Relaxed structures from a DFT study of these cases:
- a bilayer of WSSe (S-W-Se from the bottom) on WSSe (Se-W-S from the bottom) in AbA BcB stacking; sites lettered from the bottom, anions in capitals
- a bilayer of WSSe (S-W-Se from the bottom) on WSSe (Se-W-S from the bottom) midway between AbA BcB and AbA CaC stacking; sites lettered from the bottom, anions in capitals
- a bilayer of WSSe (S-W-Se from the bottom) on WSSe (Se-W-S from the bottom) in AbA AbA stacking; sites lettered from the bottom, anions in capitals
- a bilayer of WSSe (S-W-Se from the bottom) on WSSe (Se-W-S from the bottom) sliding from AbA BcB to AbA CaC stacking; sites lettered from the bottom, anions in capitals
- a bilayer of WSSe (S-W-Se from the bottom) on WSSe (Se-W-S from the bottom) with its upper layer shifted 1/6 of the cell's long diagonal from AbA AbA stacking; sites lettered from the bottom, anions in capitals
- a bilayer of WSSe (S-W-Se from the bottom) on WSSe (Se-W-S from the bottom) with its upper layer shifted 5/12 of the cell's long diagonal from AbA AbA stacking; sites lettered from the bottom, anions in capitals

They can include metastable forms, forms that only their symmetry keeps from distorting, and reference structures, such as a clean host or a free molecule. Many lattices were held, and may come from another functional.

A free-standing sheet (2 S, 2 Se and 2 W atoms), relaxed in r2SCAN+rVV10:
6
Lattice="2.803 -1.6183 0 2.803 1.6183 0 0 0 24" pbc="T T F"
Se 0 0 6.908
W 1.869 0 8.609
S 0 0 10.141
S 0 0 13.859
W 1.869 0 15.391
Se 0 0 17.092

A free-standing sheet (2 S, 2 Se and 2 W atoms), relaxed in r2SCAN+rVV10 with the layers' lateral shift held:
6
Lattice="2.803 -1.6183 0 2.803 1.6183 0 0 0 24" pbc="T T F"
Se 0.003 0 7.042
W 1.869 0 8.743
S 5.603 0 10.275
S 0.937 0 13.725
W 2.803 0 15.257
Se 0.932 0 16.958

A free-standing sheet (2 S, 2 Se and 2 W atoms), relaxed in r2SCAN+rVV10 with the layers' lateral shift held:
6
Lattice="2.803 -1.6183 0 2.803 1.6183 0 0 0 24" pbc="T T F"
Se 5.605 0 7.193
W 1.869 0 8.894
S 0.001 0 10.426
S 2.335 0 13.575
W 4.205 0 15.106
Se 2.337 0 16.807

A free-standing sheet (2 S, 2 Se and 2 W atoms), relaxed in rev-vdW-DF2:
6
Lattice="2.8004 -1.6168 0 2.8004 1.6168 0 0 0 24" pbc="T T F"
Se 0 0 6.917
W 1.867 0 8.637
S 0 0 10.183
S 0 0 13.817
W 1.867 0 15.363
Se 0 0 17.083

A free-standing sheet (2 S, 2 Se and 2 W atoms), relaxed in rev-vdW-DF2 with the layers' lateral shift held:
6
Lattice="2.8004 -1.6168 0 2.8004 1.6168 0 0 0 24" pbc="T T F"
Se 0.003 0 7.044
W 1.867 0 8.764
S 5.598 0 10.31
S 0.936 0 13.69
W 2.8 0 15.236
Se 0.931 0 16.956

A free-standing sheet (2 S, 2 Se and 2 W atoms), relaxed in rev-vdW-DF2 with the layers' lateral shift held:
6
Lattice="2.8004 -1.6168 0 2.8004 1.6168 0 0 0 24" pbc="T T F"
Se 5.599 0 7.198
W 1.867 0 8.918
S 0.002 0 10.464
S 2.332 0 13.537
W 4.201 0 15.082
Se 2.335 0 16.802

A free-standing sheet (2 S, 2 Se and 2 W atoms), relaxed in optB86b-vdW:
6
Lattice="2.7986 -1.6158 0 2.7986 1.6158 0 0 0 24" pbc="T T F"
Se 0 0 6.912
W 1.866 0 8.633
S 0 0 10.179
S 0 0 13.821
W 1.866 0 15.367
Se 0 0 17.088

A free-standing sheet (2 S, 2 Se and 2 W atoms), relaxed in optB86b-vdW with the layers' lateral shift held:
6
Lattice="2.7986 -1.6158 0 2.7986 1.6158 0 0 0 24" pbc="T T F"
Se 0.003 0 7.036
W 1.866 0 8.756
S 5.594 0 10.303
S 0.936 0 13.697
W 2.798 0 15.244
Se 0.93 0 16.964

A free-standing sheet (2 S, 2 Se and 2 W atoms), relaxed in optB86b-vdW:
6
Lattice="2.7986 -1.6158 0 2.7986 1.6158 0 0 0 24" pbc="T T F"
Se 0 0 7.218
W 1.866 0 8.938
S 0 0 10.485
S 1.866 0 13.515
W 3.731 0 15.061
Se 1.866 0 16.782

A free-standing sheet (2 S, 2 Se and 2 W atoms), relaxed in optB86b-vdW with the layers' lateral shift held:
6
Lattice="2.7986 -1.6158 0 2.7986 1.6158 0 0 0 24" pbc="T T F"
Se 5.596 0 7.188
W 1.866 0 8.908
S 0.002 0 10.455
S 2.331 0 13.546
W 4.198 0 15.092
Se 2.333 0 16.812

A free-standing sheet (2 S, 2 Se and 2 W atoms), relaxed in optB86b-vdW with the layers' lateral shift held:
6
Lattice="2.7986 -1.6158 0 2.7986 1.6158 0 0 0 24" pbc="T T F"
Se 0 0 7.162
W 1.866 0 8.883
S 0 0 10.429
S 2.799 0 13.571
W 4.664 0 15.117
Se 2.798 0 16.838

A free-standing sheet (2 S, 2 Se and 2 W atoms), relaxed in LDA:
6
Lattice="2.7634 -1.5954 0 2.7634 1.5954 0 0 0 24" pbc="T T F"
Se 0 0 6.938
W 1.842 0 8.643
S 0 0 10.174
S 0 0 13.826
W 1.842 0 15.357
Se 0 0 17.062

A free-standing sheet (2 S, 2 Se and 2 W atoms), relaxed in LDA with the layers' lateral shift held:
6
Lattice="2.7634 -1.5954 0 2.7634 1.5954 0 0 0 24" pbc="T T F"
Se 0.002 0 7.085
W 1.842 0 8.789
S 5.524 0 10.321
S 0.923 0 13.679
W 2.763 0 15.211
Se 0.919 0 16.915

A free-standing sheet (2 S, 2 Se and 2 W atoms), relaxed in LDA with the layers' lateral shift held:
6
Lattice="2.7634 -1.5954 0 2.7634 1.5954 0 0 0 24" pbc="T T F"
Se 5.525 0 7.279
W 1.842 0 8.983
S 0.002 0 10.516
S 2.302 0 13.484
W 4.145 0 15.016
Se 2.304 0 16.721

A free-standing sheet (2 S, 2 Se and 2 W atoms), relaxed in r2SCAN+rVV10 with the layers' lateral shift held:
6
Lattice="2.803 -1.6183 0 2.803 1.6183 0 0 0 24" pbc="T T F"
Se 2.803 1.615 7.114
W 1.869 0 8.814
S 2.803 -1.615 10.346
S 2.803 0.401 13.654
W 4.672 0.405 15.186
Se 2.803 0.408 16.886
